Relaxed surfaces of BaAg2SnS4 (P3121)

Miller indices refer to the conventional cell with roughly a = 6.7 Å, c = 16.4 Å. A slab's termination, or an adsorbate's site, needn't be the most stable one. Unless it was free, the lattice is the bulk crystal's, which may come from another functional.

A (01-14) slab (24 Ag, 12 Ba, 48 S and 12 Sn atoms), relaxed in r2SCAN with the first 40 atoms held:
96
Lattice="6.6224 0 0 0 28.2614 0 0 0 29.9382" pbc="T T F"
S 5.144 10.683 12.13
S 3.781 4.612 12.188
S 1.603 17.753 12.351
Ag 6.151 16.485 12.501
Ba 1.822 9.963 12.568
S 4.668 14.568 12.573
Ag 2.055 26.784 13.133
Sn 5.147 6.262 13.294
Ba 6.291 20.393 13.294
Ag 2.055 14.002 13.456
Ba 1.822 2.561 14.02
S 4.668 26.218 14.015
Ag 6.151 24.3 14.087
S 1.603 23.033 14.238
S 3.781 7.912 14.4
S 5.144 1.841 14.459
Sn 2.393 17.496 14.599
S 4.796 17.689 14.657
Ag 5.04 10.383 14.889
S 6.498 5.216 14.975
Ag 1.728 6.796 15.049
S 3.187 11.963 14.964
S 1.484 27.752 15.282
Sn 5.705 27.945 15.339
S 0.47 9.268 15.538
S 1.832 15.339 15.479
S 4.914 22.408 15.701
Ba 5.133 14.619 15.918
S 1.357 19.223 15.923
Ag 2.839 21.141 15.851
Ag 5.366 3.178 16.483
Sn 1.835 10.917 16.644
Ba 2.979 25.048 16.644
Ag 5.366 18.657 16.805
Ag 2.839 0.694 17.437
S 1.357 2.612 17.365
Ba 5.133 7.216 17.37
S 4.914 27.688 17.587
S 0.47 12.567 17.75
S 1.832 6.496 17.808
S 4.784 8.116 8.042
S 3.277 2.596 8.279
S 1.77 5.816 8.528
Sn 2.512 8.006 8.551
Ag 5.144 1.224 8.714
S 4.81 13.336 9.006
S 0.386 28.069 8.984
Ag 3.124 11.639 9.25
Ba 5.111 5.115 9.331
S 1.407 9.936 9.277
Sn 1.855 1.487 9.858
Ag 5.343 9.328 10.089
Ba 3.229 15.948 10.282
Ag 5.399 20.947 10.264
S 5.029 18.46 10.534
S 1.338 21.432 10.719
Ag 2.99 19.689 10.834
Ba 5.189 26.185 10.928
S 0.524 3.177 11.031
S 1.836 25.406 11.088
Ag 1.72 5.588 11.217
Sn 5.677 12.857 11.18
S 1.455 13.059 11.279
S 3.198 0.536 11.633
S 6.543 7.268 11.617
Ag 5.057 2.125 11.727
S 4.801 23.032 11.69
Sn 2.392 23.233 11.946
Sn 5.703 22.208 17.992
Ag 1.745 15.054 18.211
S 1.49 22.409 18.248
S 3.232 9.911 18.321
S 6.509 16.643 18.306
S 4.766 4.121 18.659
Ag 5.031 11.592 18.722
Sn 2.366 4.323 18.758
S 3.835 14.003 18.907
S 5.147 20.035 18.851
Ba 1.878 19.256 19.01
Ag 6.301 25.752 19.104
S 4.649 24.009 19.219
S 1.718 26.981 19.404
Ba 6.54 1.232 19.656
Ag 2.088 24.494 19.674
Ag 2.032 7.852 19.849
Sn 5.166 15.693 20.08
Ba 1.8 12.064 20.607
Ag 6.435 5.541 20.689
S 4.719 7.243 20.661
S 1.499 3.843 20.933
S 3.697 17.372 20.954
Ag 1.833 15.956 21.224
Sn 5.823 9.174 21.387
S 5.082 11.364 21.41
S 6.588 14.584 21.659
S 1.473 9.064 21.896
